Relaxed structures: Im-3m Li(111) on P63/mmc Ti3Al(0001)

4 cells of Li(111) on 3 of Ti3Al(0001), with [1-10] along [1-100]; the film is strained by +1.2% and +1.2% in the plane and −0.4% along its normal. The learned potential PET-MAD placed the film on the substrate, for up to three pairs of terminations. DFT then relaxed up to 6 Å on each side of the interface, with the rest of the substrate held and the rest of the film rigid, and the same atoms of each slab alone.

The interface (Al15Li48Ti45), relaxed in r2SCAN+rVV10:
108
Lattice="0 9.9428 0 -8.6107 -4.9714 0 0 0 34.56" pbc="T T F"
Al -2.874 -1.66 6.548
Al -5.745 3.312 6.548
Al -0.004 3.312 6.548
Ti -7.267 0.877 6.647
Ti -1.526 0.877 6.647
Ti -4.396 5.848 6.647
Ti -5.744 -1.764 6.651
Ti -4.223 0.874 6.654
Ti -2.873 3.208 6.651
Ti -7.094 5.845 6.654
Ti -1.353 5.845 6.654
Ti -0.003 8.179 6.651
Ti -8.609 -3.287 8.877
Al -5.74 -3.313 8.933
Ti -7.195 -0.84 8.876
Ti -4.283 -0.839 8.879
Ti -1.455 -0.84 8.876
Ti -5.739 1.684 8.877
Al -2.869 1.658 8.933
Ti -7.153 4.133 8.879
Ti -4.325 4.131 8.876
Ti -1.413 4.133 8.879
Al 0.001 6.629 8.933
Ti -2.869 6.656 8.877
Ti -7.146 -4.126 11.218
Ti -5.74 -1.692 11.218
Al -2.87 -1.657 11.218
Ti -7.205 0.846 11.218
Ti -4.276 0.846 11.218
Ti -1.465 0.846 11.218
Al -5.74 3.314 11.218
Ti -2.87 3.28 11.218
Al 0 3.314 11.218
Ti -4.335 5.817 11.218
Ti -1.405 5.817 11.218
Ti 0 8.251 11.218
Al -5.742 -3.316 13.502
Ti -4.275 -0.848 13.55
Al -8.609 1.658 13.502
Al -2.868 1.656 13.502
Ti -1.405 4.125 13.55
Ti -7.202 -0.843 13.551
Ti -1.462 -0.844 13.552
Ti -5.74 1.687 13.551
Ti 0.001 1.688 13.553
Ti -7.143 4.126 13.551
Ti -4.329 4.127 13.552
Ti -2.87 6.658 13.55
Ti -5.745 -1.706 15.746
Ti -4.264 0.851 15.745
Ti -2.869 3.261 15.748
Ti -1.394 5.827 15.744
Ti 0.001 8.24 15.749
Ti -7.136 -4.116 15.753
Ti -7.228 0.864 15.761
Ti -1.492 0.857 15.767
Ti -4.361 5.828 15.756
Al -2.876 -1.66 15.873
Al -5.739 3.316 15.872
Al -0.004 3.32 15.872
Li -4.315 -0.865 18.187
Li -7.195 -0.809 18.202
Li -0.045 1.616 18.202
Li -5.693 1.66 18.191
Li -4.388 4.083 18.186
Li -1.344 4.091 18.177
Li -7.183 4.203 18.205
Li -2.867 6.728 18.192
Li -1.366 9.079 18.196
Li -0.061 6.536 18.336
Li -5.624 6.613 18.334
Li -2.918 1.752 18.354
Li -2.848 4.948 20.373
Li -7.182 -2.543 20.497
Li -2.797 -0.062 20.485
Li -7.146 2.498 20.485
Li -5.705 -0.026 20.888
Li -1.408 2.49 21.004
Li -5.692 4.922 21.009
Li -1.422 7.414 21.017
Li -4.275 2.446 21.743
Li -4.285 7.439 21.749
Li -8.573 -0.028 21.758
Li -8.582 4.945 21.825
Li -7.148 -2.507 23.197
Li -2.843 -0.022 23.197
Li -7.148 2.464 23.197
Li -2.843 4.95 23.197
Li -5.707 -0.023 24.065
Li -1.402 2.463 24.065
Li -5.707 4.949 24.065
Li -1.402 7.434 24.065
Li -8.576 -0.022 25.19
Li -4.27 2.464 25.19
Li -8.576 4.949 25.19
Li -4.27 7.435 25.19
Li -7.142 -2.51 26.226
Li -2.837 -0.024 26.226
Li -7.142 2.461 26.226
Li -2.837 4.947 26.226
Li -5.704 -0.019 26.875
Li -1.399 2.467 26.875
Li -5.704 4.953 26.875
Li -1.399 7.438 26.875
Li -8.572 -0.02 28.183
Li -4.267 2.466 28.183
Li -8.572 4.951 28.183
Li -4.267 7.437 28.183

The strained slab of Im-3m Li(111) alone (Li48), relaxed in r2SCAN+rVV10:
48
Lattice="0 9.9428 0 -8.6107 -4.9714 0 0 0 25.6" pbc="T T F"
Li -7.158 -2.488 7.267
Li -2.863 -0.019 7.267
Li -7.183 2.489 7.265
Li -2.854 4.994 7.266
Li -5.735 0.005 8.474
Li -1.428 2.486 8.463
Li -5.725 4.967 8.472
Li -1.424 7.461 8.492
Li -8.601 -0.001 9.158
Li -4.291 2.484 9.157
Li -8.594 4.977 9.158
Li -4.296 7.46 9.16
Li -7.162 -2.486 10.27
Li -2.854 -0.003 10.271
Li -7.162 2.482 10.271
Li -2.858 4.968 10.27
Li -5.719 -0.005 11.333
Li -1.418 2.482 11.329
Li -5.725 4.969 11.333
Li -1.418 7.451 11.341
Li -8.589 -0.008 12.237
Li -4.286 2.479 12.238
Li -8.593 4.963 12.239
Li -4.285 7.448 12.24
Li -7.152 -2.496 13.321
Li -2.847 -0.01 13.321
Li -7.152 2.476 13.321
Li -2.847 4.961 13.321
Li -5.711 -0.011 14.189
Li -1.406 2.475 14.189
Li -5.711 4.96 14.189
Li -1.406 7.446 14.189
Li -8.58 -0.01 15.314
Li -4.274 2.475 15.314
Li -8.58 4.961 15.314
Li -4.274 7.447 15.314
Li -7.146 -2.498 16.35
Li -2.841 -0.013 16.35
Li -7.146 2.473 16.35
Li -2.841 4.959 16.35
Li -5.708 -0.007 16.999
Li -1.403 2.479 16.999
Li -5.708 4.964 16.999
Li -1.403 7.45 16.999
Li -8.576 -0.009 18.307
Li -4.271 2.477 18.307
Li -8.576 4.963 18.307
Li -4.271 7.448 18.307
